Relaxed structures: I4/mcm Zr2Si(101) on Fm-3m Cu(110)

3 cells of Zr2Si(101) on 9 of Cu(110), with [10-1] along [3-3-2]; the film is strained by +0.2% and −3.8% in the plane and +1.1% along its normal. The learned potential PET-MAD placed the film on the substrate, for up to three pairs of terminations. DFT then relaxed up to 6 Å on each side of the interface, with the rest of the substrate held and the rest of the film rigid, and the same atoms of each slab alone.

The interface (90 Cu, 18 Si and 36 Zr atoms), relaxed in r2SCAN+rVV10:
144
Lattice="7.5718 3.5694 0 -7.5718 7.1388 0 0 0 38.4" pbc="T T F"
Cu -1.258 1.783 7.347
Cu 1.266 1.783 7.347
Cu -3.782 5.352 7.347
Cu -1.258 5.352 7.347
Cu 1.265 5.352 7.347
Cu 3.789 5.352 7.347
Cu -3.782 8.921 7.347
Cu -1.258 8.921 7.347
Cu 1.265 8.921 7.347
Cu -2.52 3.568 8.482
Cu 0.004 3.568 8.482
Cu 2.528 3.568 8.482
Cu 5.052 3.568 8.482
Cu -7.568 7.137 8.482
Cu -5.044 7.137 8.482
Cu -2.52 7.137 8.482
Cu 0.004 7.137 8.482
Cu 2.528 7.137 8.482
Cu -1.257 1.785 9.78
Cu 1.267 1.785 9.78
Cu -3.781 5.354 9.78
Cu -1.257 5.354 9.78
Cu 1.267 5.354 9.78
Cu 3.791 5.354 9.78
Cu -3.781 8.924 9.78
Cu -1.257 8.924 9.78
Cu 1.267 8.924 9.78
Cu 0.001 0 11.015
Cu -2.523 3.569 11.015
Cu 0.001 3.569 11.015
Cu 2.525 3.569 11.015
Cu 5.049 3.569 11.015
Cu -5.047 7.139 11.015
Cu -2.523 7.139 11.015
Cu 0.001 7.139 11.015
Cu 2.525 7.139 11.015
Cu -1.262 1.785 12.253
Cu 1.262 1.785 12.253
Cu 3.786 1.785 12.253
Cu -3.786 5.354 12.253
Cu -1.262 5.354 12.253
Cu 1.262 5.354 12.253
Cu 3.786 5.354 12.253
Cu -1.262 8.924 12.253
Cu 1.262 8.924 12.253
Cu 0.007 0.044 13.537
Cu -0.001 3.55 13.499
Cu -2.54 3.552 13.525
Cu 2.539 3.566 13.52
Cu -2.527 7.133 13.497
Cu -0.003 7.126 13.482
Cu 2.519 7.126 13.547
Cu -5.029 7.163 13.512
Cu 5.041 3.6 13.551
Cu -1.263 5.321 14.728
Cu 1.247 8.95 14.7
Cu -1.247 8.978 14.689
Cu -1.284 1.781 14.817
Cu 1.262 1.802 14.794
Cu -3.826 5.332 14.793
Cu 1.275 5.328 14.759
Cu -3.728 8.944 14.816
Cu 3.781 5.359 14.855
Cu -2.502 7.076 15.938
Cu 0.033 7.129 15.92
Cu 2.588 3.515 16.02
Cu 0.016 3.562 15.982
Cu -5.094 7.184 15.976
Cu -2.545 3.619 16.056
Cu 2.559 7.07 16.145
Cu -0.021 0.135 16.222
Cu 4.989 3.728 16.27
Cu -1.37 8.96 17.007
Cu 1.339 8.899 17.061
Cu -1.049 5.33 17.202
Cu 1.392 5.18 17.271
Cu -1.271 1.998 17.39
Cu -3.794 5.562 17.365
Cu -3.819 8.697 17.368
Cu 1.183 2.007 17.455
Cu 3.842 5.605 17.761
Cu 0.384 7.107 18.32
Cu -1.969 7.173 18.336
Cu -5.495 7.213 18.425
Cu 2.799 3.53 18.452
Cu -2.461 3.974 18.511
Cu -0.115 9.676 18.726
Cu 0.014 3.566 19.02
Cu 2.336 8.203 19.325
Cu -2.62 9.387 19.383
Zr -0.903 1.069 19.971
Si -1.115 5.396 20.127
Zr 1.696 5.579 20.055
Zr -3.537 6.646 20.171
Si 4.004 4.197 20.407
Si -6.256 6.592 20.546
Zr 2.112 2.132 20.707
Zr -0.504 8.061 20.796
Zr -3.024 3.335 20.904
Zr -0.184 3.397 22.098
Zr 2.322 8.137 22.201
Zr -2.727 9.311 22.187
Si 5.493 4.905 22.523
Si 0.457 6.097 22.515
Si -4.646 7.3 22.561
Zr 2.768 4.707 22.881
Zr -2.278 5.901 22.859
Zr -7.36 7.121 22.94
Zr 2.087 2.204 24.205
Zr -2.96 3.386 24.201
Zr -0.44 8.137 24.202
Si -0.625 2.028 24.584
Si 1.897 6.755 24.591
Si -3.15 7.95 24.598
Zr 5.035 3.554 24.973
Zr -0.016 4.745 24.958
Zr -5.076 5.932 24.985
Zr 2.791 4.74 26.315
Zr -2.257 5.929 26.315
Zr -7.304 7.119 26.315
Si 0.886 2.708 26.681
Si 3.41 7.467 26.681
Si -1.638 8.657 26.681
Zr -1.828 2.535 27.073
Zr 0.696 7.294 27.073
Zr -4.352 8.484 27.073
Zr 5.087 3.566 28.389
Zr 0.039 4.756 28.389
Zr -5.009 5.946 28.389
Si 2.366 3.383 28.751
Si -2.682 4.572 28.751
Si -0.158 9.332 28.751
Zr 0.444 1.366 29.16
Zr 2.968 6.125 29.16
Zr -2.08 7.315 29.16
Zr -1.881 2.54 30.416
Zr 0.642 7.299 30.416
Zr -4.405 8.489 30.416
Si 3.846 4.04 30.877
Si -1.202 5.23 30.877
Si -6.25 6.42 30.877
Zr 1.136 3.894 31.116
Zr -3.912 5.084 31.116
Zr -1.388 9.843 31.116

The strained slab of I4/mcm Zr2Si(101) alone (18 Si and 36 Zr atoms), relaxed in r2SCAN+rVV10:
54
Lattice="7.5718 3.5694 0 -7.5718 7.1388 0 0 0 24" pbc="T T F"
Zr -0.917 0.866 6.52
Zr 1.607 5.626 6.52
Zr -3.441 6.816 6.52
Si 3.935 4.246 6.769
Si -1.113 5.436 6.768
Si -6.16 6.626 6.769
Zr 2.063 2.191 7.222
Zr -2.985 3.38 7.222
Zr -0.461 8.14 7.222
Zr -0.242 3.367 8.475
Zr 2.282 8.126 8.475
Zr -2.765 9.316 8.475
Si 5.392 4.923 8.884
Si 0.344 6.112 8.884
Si -4.704 7.302 8.885
Zr 2.674 4.745 9.25
Zr -2.373 5.935 9.25
Zr -7.421 7.125 9.25
Zr 2.035 2.205 10.555
Zr -3.013 3.395 10.555
Zr -0.489 8.154 10.555
Si -0.679 2.034 10.951
Si 1.845 6.793 10.951
Si -3.203 7.983 10.951
Zr 4.984 3.577 11.332
Zr -0.063 4.766 11.332
Zr -5.111 5.956 11.332
Zr 2.74 4.756 12.673
Zr -2.308 5.946 12.673
Zr -7.356 7.135 12.673
Si 0.834 2.724 13.038
Si 3.358 7.484 13.038
Si -1.69 8.673 13.038
Zr -1.88 2.551 13.431
Zr 0.644 7.31 13.431
Zr -4.404 8.5 13.431
Zr 5.035 3.582 14.746
Zr -0.013 4.772 14.746
Zr -5.061 5.962 14.746
Si 2.315 3.399 15.108
Si -2.733 4.589 15.108
Si -0.209 9.348 15.108
Zr 0.392 1.382 15.518
Zr 2.916 6.141 15.518
Zr -2.132 7.331 15.518
Zr -1.933 2.556 16.774
Zr 0.591 7.315 16.774
Zr -4.457 8.505 16.774
Si 3.794 4.056 17.234
Si -1.254 5.246 17.234
Si -6.301 6.436 17.234
Zr 1.084 3.91 17.474
Zr -3.964 5.1 17.474
Zr -1.44 9.859 17.474
